Relaxed structures: R-3 ZnGeO3(0001) on P63/mmc WSe2(0001)

3 cells of ZnGeO3(0001) on 7 of WSe2(0001), with [1-100] along [5-4-10]; the film is strained by +1.5% and +1.5% in the plane and −0.9% along its normal. The learned potential PET-MAD placed the film on the substrate, for up to three pairs of terminations. DFT then relaxed up to 6 Å on each side of the interface, with the rest of the substrate held and the rest of the film rigid, and the same atoms of each slab alone.

The interface (24 Ge, 72 O, 56 Se, 28 W and 24 Zn atoms), relaxed in r2SCAN+rVV10:
204
Lattice="-1.6497 8.5719 0 -6.5986 -5.7146 0 0 0 56" pbc="T T F"
Se -6.592 -1.912 6.893
Se -3.293 -1.912 6.893
Se -4.942 0.946 6.893
Se -1.643 0.946 6.893
Se -6.592 3.803 6.893
Se -3.293 3.803 6.893
Se -1.643 6.66 6.893
W -6.595 -3.817 8.557
W -4.945 -0.959 8.557
W -1.646 -0.959 8.557
W -6.595 1.898 8.557
W -3.296 1.898 8.557
W -4.945 4.755 8.557
W -1.646 4.755 8.557
Se -6.595 -1.912 10.217
Se -3.296 -1.912 10.217
Se -4.945 0.945 10.217
Se -1.646 0.945 10.217
Se -6.595 3.803 10.217
Se -3.296 3.803 10.217
Se -1.646 6.66 10.217
Se -6.599 -3.81 13.534
Se -4.949 -0.952 13.534
Se -1.65 -0.952 13.534
Se -6.599 1.905 13.534
Se -3.299 1.905 13.534
Se -4.949 4.762 13.534
Se -1.65 4.762 13.534
W -6.599 -1.905 15.2
W -3.299 -1.905 15.2
W -4.949 0.952 15.2
W -1.65 0.952 15.2
W -6.599 3.81 15.2
W -3.299 3.81 15.2
W -1.65 6.667 15.2
Se -6.599 -3.81 16.866
Se -4.949 -0.952 16.866
Se -1.65 -0.952 16.866
Se -6.599 1.905 16.866
Se -3.299 1.905 16.866
Se -4.949 4.762 16.866
Se -1.65 4.762 16.866
Se -6.599 -1.905 20.075
Se -3.299 -1.905 20.075
Se -4.949 0.952 20.075
Se -1.65 0.952 20.075
Se -6.599 3.81 20.075
Se -3.299 3.81 20.075
Se -1.65 6.667 20.075
W -6.599 -3.81 21.741
W -4.949 -0.952 21.741
W -1.65 -0.952 21.741
W -6.599 1.905 21.741
W -3.299 1.905 21.741
W -4.949 4.762 21.741
W -1.65 4.762 21.741
Se -6.599 -1.905 23.408
Se -3.299 -1.905 23.408
Se -4.949 0.952 23.408
Se -1.65 0.952 23.408
Se -6.599 3.81 23.408
Se -3.299 3.81 23.408
Se -1.65 6.667 23.408
Se -6.534 -3.845 26.688
Se -4.878 -0.988 26.693
Se -1.587 -0.987 26.71
Se -6.539 1.867 26.692
Se -3.237 1.876 26.691
Se -4.884 4.728 26.706
Se -1.584 4.731 26.704
W -6.526 -1.946 28.357
W -3.242 -1.939 28.374
W -4.885 0.919 28.358
W -1.585 0.93 28.36
W -6.542 3.768 28.359
W -3.232 3.768 28.368
W -1.579 6.634 28.372
Se -6.531 -3.844 30.032
Se -4.885 -0.983 30.027
Se -1.588 -0.971 30.03
Se -6.533 1.868 30.031
Se -3.239 1.875 30.029
Se -4.89 4.713 30.031
Se -1.572 4.722 30.031
Zn -1.99 -0.137 32.733
Zn -5.293 3.714 32.749
Zn -6.971 -1.065 32.77
O -4.866 -3.44 33.086
O -2.652 -1.887 33.091
O -5.129 -0.735 33.116
O -0.151 0.217 33.081
O -3.197 1.289 33.11
O -5.919 1.95 33.108
O -0.991 2.881 33.082
O -3.446 4.018 33.084
O -1.564 6.096 33.084
Ge -6.402 -3.925 34.033
Ge -3.103 5.599 34.037
Ge -4.749 0.837 34.052
Ge -4.207 -2.022 34.201
Ge -7.498 1.796 34.194
Ge -2.549 2.736 34.193
O -5.778 -2.503 35.18
O -3.835 -0.424 35.19
O -6.303 0.674 35.182
O -1.346 1.62 35.176
O -4.116 2.262 35.182
O -7.131 3.394 35.177
O -2.175 4.345 35.171
O -4.65 5.421 35.176
O -2.478 7.027 35.173
Zn -6.949 -1.065 35.948
Zn -2.003 -0.114 35.942
Zn -5.301 3.689 35.946
Zn -6.399 -3.927 36.911
Zn -4.749 0.833 36.922
Zn -3.101 5.597 36.914
O -4.56 -3.64 37.645
O -2.618 -1.526 37.646
O -5.423 -0.901 37.647
O -0.474 0.052 37.647
O -2.91 1.122 37.645
O -5.918 2.283 37.646
O -0.969 3.236 37.646
O -3.773 3.861 37.647
O -1.26 5.885 37.645
Ge -4.201 -2.023 38.544
Ge -7.5 1.787 38.544
Ge -2.551 2.74 38.544
Ge -6.95 -1.07 38.843
Ge -2.001 -0.118 38.843
Ge -5.301 3.692 38.843
O -5.729 -2.191 39.742
O -3.582 -0.614 39.741
O -6.591 0.549 39.743
O -1.643 1.501 39.743
O -4.079 2.571 39.742
O -6.882 3.195 39.741
O -1.933 4.148 39.741
O -4.942 5.311 39.743
O -2.429 7.333 39.742
Zn -6.401 -3.928 40.485
Zn -4.751 0.834 40.485
Zn -3.101 5.597 40.485
Zn -4.2 -2.023 41.455
Zn -7.499 1.787 41.455
Zn -2.55 2.739 41.455
O -4.873 -3.758 42.199
O -2.36 -1.735 42.197
O -5.368 -0.574 42.198
O -0.419 0.378 42.198
O -3.223 1.004 42.199
O -5.659 2.075 42.197
O -0.711 3.027 42.197
O -3.718 4.188 42.198
O -1.574 5.766 42.199
Ge -6.95 -1.07 43.096
Ge -2.001 -0.118 43.096
Ge -5.3 3.692 43.096
Ge -6.4 -3.928 43.396
Ge -4.751 0.835 43.396
Ge -3.101 5.597 43.396
O -6.042 -2.308 44.295
O -3.529 -0.286 44.295
O -6.332 0.338 44.293
O -1.383 1.291 44.293
O -4.392 2.454 44.295
O -6.828 3.524 44.295
O -1.879 4.476 44.295
O -4.682 5.1 44.293
O -2.742 7.216 44.295
Zn -4.202 -2.023 45.045
Zn -7.501 1.787 45.045
Zn -2.552 2.739 45.045
Zn -6.952 -1.073 45.98
Zn -2.003 -0.121 45.98
Zn -5.303 3.689 45.98
O -4.824 -3.455 46.77
O -2.655 -1.848 46.769
O -5.131 -0.769 46.769
O -0.182 0.183 46.769
O -3.174 1.307 46.77
O -5.955 1.961 46.769
O -1.006 2.914 46.769
O -3.482 3.993 46.769
O -1.525 6.069 46.77
Ge -6.403 -3.929 47.756
Ge -4.753 0.833 47.756
Ge -3.103 5.595 47.756
Ge -4.204 -2.024 47.914
Ge -7.503 1.785 47.914
Ge -2.554 2.738 47.914
O -5.745 -2.504 48.854
O -3.85 -0.449 48.856
O -6.315 0.693 48.858
O -1.366 1.646 48.858
O -4.095 2.259 48.854
O -7.149 3.361 48.856
O -2.2 4.313 48.856
O -4.665 5.456 48.858
O -2.446 7.021 48.854
Zn -6.955 -1.071 49.101
Zn -2.006 -0.119 49.101
Zn -5.305 3.691 49.101

The strained slab of R-3 ZnGeO3(0001) alone (24 Ge, 72 O and 24 Zn atoms), relaxed in r2SCAN+rVV10:
120
Lattice="-1.6497 8.5719 0 -6.5986 -5.7146 0 0 0 30.24" pbc="T T F"
Zn -6.943 -1.069 6.989
Zn -1.994 -0.117 6.989
Zn -5.293 3.693 6.989
O -4.854 -3.446 7.233
O -2.634 -1.881 7.233
O -5.097 -0.741 7.232
O -0.148 0.211 7.232
O -3.205 1.317 7.233
O -5.933 1.93 7.233
O -0.985 2.881 7.233
O -3.448 4.022 7.233
O -1.554 6.078 7.233
Ge -6.395 -3.928 8.173
Ge -4.745 0.835 8.174
Ge -3.095 5.597 8.173
Ge -4.195 -2.024 8.335
Ge -7.494 1.787 8.335
Ge -2.546 2.739 8.334
O -5.774 -2.497 9.319
O -3.818 -0.418 9.321
O -6.294 0.656 9.319
O -1.345 1.609 9.32
O -4.125 2.266 9.319
O -7.118 3.393 9.321
O -2.169 4.344 9.321
O -4.644 5.418 9.32
O -2.475 7.027 9.319
Zn -6.945 -1.072 10.109
Zn -1.996 -0.119 10.109
Zn -5.295 3.69 10.11
Zn -6.395 -3.931 11.043
Zn -4.745 0.831 11.043
Zn -3.095 5.593 11.043
O -4.555 -3.643 11.796
O -2.614 -1.53 11.796
O -5.419 -0.904 11.797
O -0.47 0.048 11.797
O -2.906 1.119 11.796
O -5.913 2.279 11.796
O -0.965 3.232 11.796
O -3.769 3.858 11.797
O -1.256 5.881 11.796
Ge -4.196 -2.026 12.694
Ge -7.496 1.783 12.694
Ge -2.547 2.736 12.694
Ge -6.946 -1.074 12.994
Ge -1.997 -0.122 12.994
Ge -5.296 3.688 12.994
O -5.724 -2.194 13.893
O -3.578 -0.618 13.891
O -6.587 0.545 13.893
O -1.638 1.497 13.893
O -4.075 2.568 13.893
O -6.877 3.192 13.891
O -1.928 4.144 13.891
O -4.937 5.307 13.893
O -2.425 7.33 13.893
Zn -6.396 -3.931 14.636
Zn -4.747 0.831 14.636
Zn -3.097 5.593 14.636
Zn -4.195 -2.027 15.606
Zn -7.495 1.783 15.606
Zn -2.546 2.735 15.606
O -4.869 -3.762 16.35
O -2.356 -1.739 16.348
O -5.364 -0.578 16.349
O -0.415 0.375 16.349
O -3.219 1 16.35
O -5.655 2.071 16.348
O -0.706 3.024 16.348
O -3.714 4.184 16.349
O -1.57 5.763 16.35
Ge -6.946 -1.074 17.247
Ge -1.997 -0.121 17.247
Ge -5.296 3.688 17.247
Ge -6.396 -3.931 17.546
Ge -4.746 0.831 17.546
Ge -3.097 5.593 17.546
O -6.037 -2.312 18.446
O -3.525 -0.29 18.445
O -6.327 0.334 18.444
O -1.378 1.287 18.444
O -4.388 2.45 18.446
O -6.824 3.52 18.445
O -1.875 4.472 18.445
O -4.678 5.097 18.444
O -2.738 7.212 18.446
Zn -4.197 -2.026 19.196
Zn -7.497 1.783 19.196
Zn -2.548 2.736 19.196
Zn -6.948 -1.077 20.131
Zn -1.999 -0.124 20.131
Zn -5.298 3.685 20.131
O -4.82 -3.459 20.921
O -2.651 -1.852 20.92
O -5.127 -0.773 20.92
O -0.178 0.179 20.92
O -3.17 1.303 20.921
O -5.95 1.958 20.92
O -1.002 2.91 20.92
O -3.477 3.989 20.92
O -1.52 6.065 20.921
Ge -6.399 -3.933 21.906
Ge -4.749 0.829 21.906
Ge -3.099 5.591 21.906
Ge -4.199 -2.028 22.065
Ge -7.499 1.782 22.065
Ge -2.55 2.734 22.065
O -5.741 -2.507 23.004
O -3.846 -0.453 23.006
O -6.31 0.69 23.008
O -1.361 1.642 23.008
O -4.091 2.255 23.004
O -7.145 3.357 23.006
O -2.196 4.309 23.006
O -4.661 5.452 23.008
O -2.441 7.017 23.004
Zn -6.95 -1.075 23.251
Zn -2.002 -0.123 23.251
Zn -5.301 3.687 23.251
